Relaxed structures: Ni(111) on Mg2SiO4(100) (olivine structure)

The metal film is strained to fit the substrate, and the learned potential PET-MAD placed it. DFT then relaxed the substrate's upper half and the film's two nearest planes, with the rest of the film rigid.

The substrate's slab alone (16 Mg, 32 O and 8 Si atoms), relaxed in r2SCAN+rVV10:
56
Lattice="0 4.7432 0 -11.9114 0 0 0 0 28.3602" pbc="T T F"
Mg -7.447 2.573 5.5
Mg -1.492 2.573 5.5
O -11.757 3.409 5.678
O -9.093 3.409 5.678
O -5.801 3.409 5.678
O -3.137 3.409 5.678
Si -10.425 2.757 6.357
Si -4.469 2.757 6.357
O -10.424 1.165 6.511
O -4.469 1.165 6.511
O -7.447 1.255 6.859
O -1.491 1.255 6.859
Mg -11.864 0.024 7.341
Mg -8.986 0.024 7.342
Mg -5.908 0.024 7.341
Mg -3.03 0.024 7.342
O -10.424 3.463 7.875
O -4.469 3.463 7.875
O -7.446 3.612 8.245
O -1.491 3.612 8.245
Si -7.446 2.004 8.363
Si -1.491 2.004 8.363
O -6.149 1.299 9.05
O -0.193 1.299 9.05
O -8.743 1.299 9.05
O -2.788 1.299 9.05
Mg -10.423 2.33 9.618
Mg -4.467 2.33 9.618
Mg -7.446 4.713 10.202
Mg -1.491 4.713 10.202
O -11.723 3.672 10.746
O -9.126 3.673 10.746
O -5.767 3.672 10.746
O -3.171 3.673 10.746
Si -10.425 4.378 11.431
Si -4.469 4.378 11.431
O -10.424 1.243 11.55
O -4.469 1.243 11.55
O -7.447 1.098 11.928
O -1.491 1.098 11.928
Mg -8.887 2.4 12.456
Mg -6.007 2.4 12.455
Mg -2.931 2.4 12.456
Mg -0.051 2.4 12.455
O -10.425 3.631 12.938
O -4.469 3.631 12.938
O -7.447 3.543 13.286
O -1.491 3.543 13.286
Si -7.447 0.391 13.447
Si -1.491 0.391 13.447
O -8.779 1.043 14.124
O -6.115 1.043 14.124
O -2.823 1.043 14.124
O -0.159 1.043 14.124
Mg -10.425 0.206 14.296
Mg -4.469 0.206 14.296

The strained film alone (48 Ni atoms), relaxed in r2SCAN+rVV10:
48
Lattice="0 4.7432 0 -11.9114 0 0 0 0 28.3602" pbc="T T F"
Ni -9.872 0.207 16.395
Ni -5.901 0.207 16.395
Ni -1.931 0.207 16.395
Ni -11.857 1.393 16.395
Ni -7.887 1.393 16.395
Ni -3.916 1.393 16.395
Ni -9.872 2.578 16.395
Ni -5.901 2.578 16.395
Ni -1.931 2.578 16.395
Ni -11.857 3.764 16.395
Ni -7.887 3.764 16.395
Ni -3.916 3.764 16.395
Ni -8.518 0.207 18.441
Ni -4.547 0.207 18.441
Ni -0.577 0.207 18.441
Ni -10.503 1.393 18.441
Ni -6.532 1.393 18.441
Ni -2.562 1.393 18.441
Ni -8.518 2.579 18.441
Ni -4.547 2.579 18.441
Ni -0.577 2.579 18.441
Ni -10.503 3.765 18.441
Ni -6.532 3.765 18.441
Ni -2.562 3.765 18.441
Ni -11.138 0.207 20.503
Ni -7.168 0.207 20.503
Ni -3.197 0.207 20.503
Ni -9.153 1.393 20.503
Ni -5.182 1.393 20.503
Ni -1.212 1.393 20.503
Ni -11.138 2.579 20.503
Ni -7.168 2.579 20.503
Ni -3.197 2.579 20.503
Ni -9.153 3.764 20.503
Ni -5.182 3.764 20.503
Ni -1.212 3.764 20.503
Ni -9.815 0.207 22.505
Ni -5.844 0.207 22.505
Ni -1.874 0.207 22.505
Ni -11.8 1.393 22.505
Ni -7.829 1.393 22.505
Ni -3.859 1.393 22.505
Ni -9.815 2.579 22.505
Ni -5.844 2.579 22.505
Ni -1.874 2.579 22.505
Ni -11.8 3.764 22.505
Ni -7.829 3.764 22.505
Ni -3.859 3.764 22.505
